Relaxed surfaces of ZnSeAs2Cs6 (R-3m)

Miller indices refer to the conventional cell with roughly a = 6.1 Å, c = 42.7 Å. A slab's termination, or an adsorbate's site, needn't be the most stable one. Unless it was free, the lattice is the bulk crystal's, which may come from another functional.

A (01-12) slab (6 As, 18 Cs, 3 Se and 3 Zn atoms), relaxed in r2SCAN+rVV10:
30
Lattice="6.1337 0 0 0 14.452 0 0 0 30.6561" pbc="T T F"
Cs 0 12.214 8.02
Cs 3.067 7.378 9.01
Cs 0 2.549 9.205
As 3.067 10.891 9.618
Zn 3.067 13.16 9.999
Se 0 5.888 10.36
As 3.067 0.92 10.575
Cs 0 9.342 11.164
Cs 3.067 4.325 11.711
Cs 0 13.78 12.044
Cs 3.067 11.259 13.332
Cs 0 6.15 13.969
Cs 3.067 1.178 14.382
As 0 9.622 14.857
Se 3.067 4.623 15.328
Zn 0 11.849 15.328
As 0 14.075 15.799
Cs 3.067 8.068 16.275
Cs 0 3.095 16.687
Cs 3.067 12.438 17.324
Cs 0 9.917 18.612
Cs 3.067 4.92 18.946
Cs 0 14.356 19.492
As 3.067 8.326 20.081
Se 0 3.357 20.296
Zn 3.067 10.537 20.657
As 3.067 12.806 21.038
Cs 0 6.697 21.451
Cs 3.067 1.867 21.646
Cs 0 11.483 22.636

A (0001) slab (2 As, 6 Cs, 1 Se and 1 Zn atoms), relaxed in r2SCAN+rVV10 with the first 3 atoms held:
10
Lattice="6.1337 0 0 -3.0669 5.312 0 0 0 27.97" pbc="T T F"
Cs 0 0 12.754
As 3.067 1.771 13.928
Cs 0 3.541 15.103
Cs 0 0 8.14
As 3.067 1.771 9.357
Cs 0 3.541 10.61
Zn 3.067 1.771 11.642
Cs 3.067 1.771 17.507
Se 0 3.541 18.665
Cs 0 0 19.717

A (01-15) slab (6 As, 18 Cs, 3 Se and 3 Zn atoms), relaxed in r2SCAN+rVV10 with the first 15 atoms held:
30
Lattice="6.1337 0 0 3.0669 16.5741 0 0 0 30.5895" pbc="T T F"
As 6.134 4.316 12.549
Cs 6.134 11.154 12.681
Cs 3.067 2.377 13.418
Se 3.067 9.255 13.575
Cs 3.067 16.133 13.732
Cs 6.134 7.356 14.47
As 6.134 14.195 14.602
Cs 3.067 12.255 15.471
Zn 6.134 16.123 15.821
Cs 6.134 3.417 16.17
As 3.067 1.478 17.039
Cs 3.067 8.317 17.171
Cs 3.067 16.114 17.909
Se 6.134 6.418 18.066
Cs 6.134 13.296 18.223
Cs 3.067 13.946 8.308
Cs 3.067 2.205 8.965
Se 6.134 12.109 9.306
Cs 3.067 10.334 10.013
As 6.134 0.478 10.064
Cs 6.134 15.135 11.047
Zn 6.134 2.459 11.214
Cs 3.067 6.187 11.705
Cs 3.067 4.653 18.776
As 3.067 11.234 19.105
Cs 6.134 9.348 20.045
Zn 3.067 13.149 20.353
Cs 3.067 0.525 20.752
As 3.067 15.17 21.433
Cs 6.134 13.373 22.577

A (0 1 -1 11) slab (8 As, 24 Cs, 4 Se and 4 Zn atoms), relaxed in r2SCAN+rVV10 with the first 11 atoms held:
40
Lattice="6.1337 0 0 3.0669 23.9934 0 0 0 29.552" pbc="T T F"
Zn 6.134 2.433 13.225
Cs 3.067 22.905 14.394
As 6.134 20.782 14.475
Cs 3.067 18.658 14.555
Cs 3.067 14.369 14.657
Se 6.134 12.273 14.776
Cs 3.067 10.178 14.895
Cs 3.067 5.889 14.997
As 6.134 3.765 15.077
Cs 3.067 1.642 15.158
Zn 6.134 22.114 16.327
Cs 6.134 7.303 7.764
Cs 6.134 3.15 8.317
As 3.067 5.337 8.396
Zn 3.067 6.875 10.094
As 6.134 1.098 11.373
Cs 3.067 3.36 11.442
Cs 6.134 23.087 11.371
Cs 6.134 18.433 11.708
Cs 6.134 14.491 11.836
Se 3.067 16.456 11.833
Cs 6.134 10.124 11.871
Cs 6.134 5.96 11.96
As 3.067 8.141 12.007
As 3.067 16.391 17.555
Cs 6.134 18.584 17.578
Cs 6.134 9.991 17.696
Cs 6.134 14.402 17.664
Cs 6.134 6.001 17.795
Se 3.067 8.114 17.832
Cs 6.134 1.554 18.044
Cs 3.067 21.234 18.185
As 6.134 23.405 18.217
Zn 3.067 17.656 19.465
Se 6.134 3.972 20.613
Cs 3.067 2.053 20.808
Cs 3.067 6.058 20.756
As 3.067 19.15 21.198
Cs 6.134 21.25 21.285
Cs 6.134 17.123 21.741

A (01-15) slab (12 As, 36 Cs, 6 Se and 6 Zn atoms), relaxed in r2SCAN+rVV10 with the first 26 atoms held:
60
Lattice="12.2675 0 0 3.0669 16.5741 0 0 0 29.8519" pbc="T T F"
Cs 3.067 8.052 12.524
Cs 9.201 8.052 12.524
Se 3.067 14.93 12.681
Se 9.201 14.93 12.681
Cs 6.134 5.234 12.838
Cs 12.267 5.234 12.838
Cs 6.134 13.031 13.575
Cs 12.267 13.031 13.575
As 3.067 3.295 13.707
As 9.201 3.295 13.707
Cs 6.134 1.356 14.576
Cs 12.267 1.356 14.576
Zn 3.067 5.224 14.926
Zn 9.201 5.224 14.926
Cs 6.134 9.092 15.275
Cs 12.267 9.092 15.275
As 3.067 7.153 16.145
As 9.201 7.153 16.145
Cs 3.067 13.992 16.277
Cs 9.201 13.992 16.277
Cs 6.134 5.215 17.014
Cs 12.267 5.215 17.014
Se 6.134 12.093 17.171
Se 12.267 12.093 17.171
Cs 3.067 2.396 17.328
Cs 9.201 2.396 17.328
Cs 3.069 7.908 7.991
Cs 9.21 7.643 8.077
Se 9.194 0.616 8.824
Cs 9.337 15.969 9.239
As 6.053 6.238 9.333
As 12.362 6.224 9.324
Cs 15.208 16.032 9.253
Cs 9.2 3.941 9.837
Cs 3.075 4.273 9.996
Zn 12.306 8.229 10.413
Zn 6.099 8.256 10.4
Cs 9.234 11.839 10.768
Cs 3.025 11.866 10.763
As 6.122 10.147 11.701
As 12.273 10.098 11.744
Cs 9.196 0.165 12.234
Cs 3.071 0.141 12.291
Cs 3.063 10.307 17.561
Cs 9.205 10.284 17.618
As 6.128 0.351 18.108
As 12.279 0.302 18.151
Cs 6.176 15.157 19.089
Cs 12.234 15.183 19.083
Zn 6.095 2.219 19.439
Zn 12.302 2.192 19.452
Cs 3.059 6.176 19.856
Cs 9.201 6.508 20.014
As 6.039 4.225 20.528
As 12.349 4.21 20.519
Cs 6.261 10.991 20.599
Cs 12.131 11.054 20.613
Se 9.207 9.832 21.028
Cs 9.191 2.805 21.775
Cs 3.064 2.54 21.861

A (0001) slab (4 As, 12 Cs, 2 Se and 2 Zn atoms), relaxed in r2SCAN+rVV10 with the first 10 atoms held:
20
Lattice="6.1337 0 0 0 10.6239 0 0 0 30.3914" pbc="T T F"
As 3.067 1.771 12.914
As 0 7.083 12.914
Cs 0 3.541 14.088
Cs 3.067 8.853 14.088
Zn 3.067 1.771 15.196
Zn 0 7.083 15.196
Cs 0 0 16.303
Cs 3.067 5.312 16.303
As 3.067 1.771 17.477
As 0 7.083 17.477
Cs 3.067 0.589 7.352
Se 0 10.081 8.162
Cs 0 7.106 9.346
Cs 0 0.166 11.552
Cs 3.067 5.167 11.845
Cs 3.067 8.998 18.546
Cs 0 3.376 18.84
Cs 0 7.059 21.046
Se 0 4.084 22.229
Cs 3.067 2.953 23.039

A (0001) slab (4 As, 12 Cs, 2 Se and 2 Zn atoms), relaxed in r2SCAN+rVV10 with the first 11 atoms held:
20
Lattice="6.1337 0 0 -3.0669 5.312 0 0 0 41.9814" pbc="T T F"
As 3.067 1.771 13.928
Cs 0 3.541 15.103
Cs 3.067 1.771 17.525
Se 0 3.541 18.652
Cs 0 0 19.78
Cs 0 3.541 22.201
As 0 0 23.376
Cs 3.067 1.771 24.551
Zn 0 0 25.658
Cs 0 3.541 26.765
As 0 0 27.94
Cs 0 0 8.148
As 3.067 1.771 9.357
Cs 0 3.541 10.619
Zn 3.067 1.771 11.641
Cs 0 0 12.798
Cs 3.067 1.771 29.128
Cs 0 0 31.525
Se 3.067 1.771 32.691
Cs 0 3.541 33.748
